Relaxed structures from a DFT study of a stack of amorphous HfO2 between TiN(111) electrodes with 5.2 more O per nm²

They can include metastable forms and reference structures, such as a clean host or a free molecule. Learned potentials proposed many of the starting structures, and made any amorphous part.

A periodic cell (Hf53N45O118Ti60), relaxed in r2SCAN:
276
Lattice="10.79 0 0 0.415 10.782 0 -0.3295 0.1799 26.0816" pbc="T T T"
Ti 7.998 1.767 0.043
Ti 8.87 4.634 0.008
Ti 7.566 9.737 0.047
Ti 5.876 3.936 0.078
Ti 6.676 6.782 0.058
Ti 4.71 8.96 0.06
N 8.433 0.097 1.133
N 0.504 0.807 1.126
N 3.386 1.518 1.109
N 6.306 2.232 1.125
N 9.217 2.978 1.15
N 1.321 3.696 1.088
N 4.2 4.428 1.09
N 7.163 5.108 1.133
N 10.053 5.85 1.132
N 2.175 6.578 1.089
N 7.963 8.009 1.123
N 10.873 8.71 1.086
N 2.995 9.473 1.087
N 5.06 7.289 1.172
N 5.924 10.179 1.162
Ti 6.728 0.584 2.336
Ti 9.64 1.287 2.304
Ti 1.735 2.006 2.305
Ti 4.652 2.729 2.303
Ti 7.549 3.446 2.331
Ti 10.464 4.182 2.312
Ti 2.577 4.896 2.282
Ti 5.462 5.606 2.314
Ti 8.387 6.321 2.315
Ti 0.5 7.056 2.276
Ti 3.409 7.76 2.298
Ti 6.322 8.48 2.337
Ti 9.234 9.203 2.319
Ti 1.337 9.929 2.305
Ti 4.239 10.65 2.306
N 2.16 0.344 3.567
N 5.065 1.058 3.584
N 7.978 1.776 3.589
N 0.086 2.493 3.571
N 2.984 3.209 3.555
N 5.897 3.923 3.578
N 8.808 4.638 3.583
N 0.912 5.369 3.556
N 3.817 6.093 3.561
N 6.733 6.802 3.581
N 9.634 7.522 3.564
N 1.749 8.253 3.55
N 4.652 8.982 3.575
N 7.565 9.681 3.592
N 10.469 10.403 3.574
Ti 0.492 0.816 4.843
Ti 1.332 3.68 4.838
Ti 4.237 4.404 4.798
Ti 7.161 5.143 4.838
Ti 10.033 5.841 4.83
Ti 2.154 6.57 4.792
Ti 5.064 7.303 4.837
Ti 7.976 7.998 4.842
Ti 10.891 8.728 4.838
Ti 3.001 9.454 4.838
Ti 8.398 0.114 4.852
Ti 3.405 1.527 4.855
Ti 6.301 2.249 4.859
Ti 9.219 2.949 4.861
Ti 5.899 10.172 4.859
N 6.739 0.579 6.029
N 1.747 2.027 6.047
N 4.649 2.716 6.025
N 2.553 4.878 5.953
N 5.499 5.63 5.989
N 8.376 6.302 6.017
N 0.491 7.059 5.989
N 3.419 7.784 6
N 9.238 9.213 6.006
N 1.31 9.899 6.049
N 9.623 1.298 6.052
N 7.557 3.45 6.057
N 10.467 4.164 6.062
N 6.328 8.484 6.069
N 4.246 10.658 6.06
Ti 3.785 6.041 7.034
Ti 2.144 0.32 7.122
Ti 3.034 3.282 7.141
Ti 5.837 3.957 7.141
Ti 0.937 5.428 7.123
Ti 9.6 7.506 7.063
Ti 1.796 8.19 7.13
Ti 5.136 1.047 7.194
Ti 7.951 1.767 7.212
Ti 0.076 2.473 7.171
Ti 8.8 4.673 7.217
Ti 6.747 6.763 7.198
Ti 4.651 8.991 7.188
Ti 7.605 9.704 7.152
Ti 10.409 10.429 7.185
O 1.356 3.728 8.313
O 5.032 7.259 8.319
O 3.389 1.532 8.379
O 6.314 2.403 8.41
O 4.193 4.543 8.405
O 7.115 5.028 8.448
O 10.041 5.939 8.415
O 2.867 9.451 8.412
O 6.053 10.047 8.433
O 9.185 2.869 8.5
O 10.916 8.704 8.489
O 2.271 6.375 8.558
O 8.114 8.116 8.6
O 8.461 0.108 8.725
O 0.39 0.72 8.688
Hf 3.998 6.413 9.782
Hf 1.453 9.895 9.844
Hf 9.921 7.459 9.851
Hf 9.52 1.538 10.046
Hf 6.779 3.718 10.034
Hf 1.247 4.484 10.125
Hf 7.157 9.383 10.115
Hf 3.615 1.346 10.273
O 10.736 3.107 10.628
O 7.679 2 10.774
O 5.344 5.166 10.755
O 0.285 6.126 10.825
O 5.585 10.809 10.849
O 5.082 2.604 10.861
O 3.113 7.843 10.901
O 5.817 8.105 10.919
O 3.064 10.505 10.905
O 2.452 2.867 11.101
O 0.497 8.611 11.071
O 8.125 5.04 11.198
O 8.546 8.024 11.193
O 2.733 5.394 11.342
O 0.153 0.543 11.425
Hf 4.444 9.218 11.929
O 7.872 10.308 11.903
Hf 6.274 1.291 12.18
Hf 4.101 3.96 12.182
Hf 1.527 7.094 12.158
Hf 6.608 5.971 12.252
Hf 0.788 2.638 12.572
O 9.448 2.436 12.684
O 0.299 4.543 12.855
Hf 9.039 4.424 12.993
O 2.501 8.901 12.999
Hf 8.804 8.844 13.093
O 2.275 1.095 13.162
Hf 1.232 10.487 13.33
O 5.317 10.557 13.35
O 5.111 5.204 13.414
O 10.6 7.716 13.424
O 4.774 2.42 13.481
O 7.442 7.354 13.544
O 4.826 7.928 13.52
O 2.614 3.757 13.779
O 10.012 10.407 13.764
O 6.989 1.401 14.151
O 2.054 6.567 14.165
O 0.329 1.627 14.441
Hf 6.297 3.681 14.441
Hf 9.106 1.485 14.52
O 8.421 3.434 14.722
Hf 3.111 2.012 14.801
O 9.365 5.664 14.778
Hf 3.28 8.214 14.85
O 7.76 9.523 14.894
Hf 6.116 10.818 15.127
Hf 6.227 7.394 15.181
O 2.02 9.885 15.191
Hf 0.12 6.764 15.313
Hf 2.897 4.977 15.531
O 6.668 5.479 15.63
O 4.603 3.837 15.699
O 4.268 6.63 15.702
O 5.111 9.09 15.797
O 4.217 0.975 16.11
O 10.261 8.556 16.106
O 1.005 5.122 16.267
O 2.317 2.845 16.419
Hf 8.536 4.665 16.433
O 8.765 1.017 16.506
O 1.872 7.513 16.506
O 6.982 3.203 16.722
Hf 8.705 9.711 16.84
O 7.247 8.081 16.956
Hf 1.24 9.42 17.005
O 9.903 3.355 17.289
O 6.869 10.758 17.263
O 9.784 6.12 17.389
Hf 5.465 4.696 17.53
O 3.378 5.12 17.58
O 1.579 0.474 17.663
O 3.382 9.046 17.727
O 10.437 10.321 17.91
O 7.366 5.362 17.964
Hf 5.443 9.202 17.959
Hf 10.527 1.537 18.063
Hf 3.162 1.873 18.133
Hf 7.134 1.829 18.231
Hf 3.032 7.023 18.227
O 5.148 2.771 18.285
Hf 0.413 4.726 18.26
O 5.11 7.094 18.27
Hf 8.268 7.05 18.574
O 8.597 9.121 18.832
O 1.074 2.831 19.002
O 1.211 8.676 18.981
O 4.558 10.847 18.988
O 8.982 1.628 19.327
O 1.596 5.989 19.372
Hf 2.657 10.14 19.555
O 7.234 3.383 19.735
O 5.118 5.028 19.749
O 6.254 1.1 19.909
O 9.853 4.663 19.855
O 5.961 8.849 19.915
Hf 10.291 9.436 19.944
O 3.389 2.742 20.008
O 0.483 0.345 20.073
O 3.427 7.836 20.145
O 7.487 6.605 20.315
Hf 5.328 3.065 20.454
Hf 5.371 6.851 20.552
Hf 1.767 1.919 20.904
Hf 8.867 3.139 20.863
Hf 5.565 10.6 20.987
Hf 9.472 6.337 21.159
O 0.072 7.852 21.185
Hf 1.927 6.806 21.257
O 3.22 10.823 21.486
O -0.091 2.618 21.855
O 4.919 1.6 22.016
O 3.656 6.044 21.976
O 10.068 10.205 21.997
O 8.501 4.722 22.172
O 0.596 5.525 22.165
O 7.3 10.238 22.202
O 7.755 2.103 22.356
O 2.492 3.329 22.433
O 5.609 4.063 22.403
O 6.219 6.827 22.461
O 5.043 9.132 22.469
O 8.848 7.653 22.614
O 1.878 8.417 22.555
Hf 8.452 0.427 23.219
Hf 7.041 8.514 23.2
Hf 10.696 8.583 23.248
Hf 0.673 3.804 23.338
Hf 3.764 4.637 23.374
Hf 7.078 5.28 23.44
Hf 3.338 9.531 23.351
Hf 5.951 2.265 23.547
O 8.885 9.449 24.495
O 2.184 5.01 24.64
O 0.954 9.957 24.611
O 6.58 0.708 24.691
O 4.355 2.96 24.707
O 7.147 3.626 24.741
O 5.161 5.628 24.706
O 9.29 1.422 24.798
O 1.307 2.32 24.767
O 10.132 4.329 24.804
O 7.934 6.499 24.814
O 0.132 7.273 24.786
O 3.221 8.062 24.812
O 3.891 10.815 24.805
O 6.078 8.658 24.934
Ti 1.779 0.576 25.993
Ti 0.567 5.599 26.036
Ti 3.519 6.355 26.042
Ti 1.442 8.44 26.049
Ti 4.707 1.208 26.069
Ti 10.521 2.635 26.068
Ti 2.639 3.342 26.064
Ti 9.277 7.645 26.07
Ti 10.209 10.578 26.055
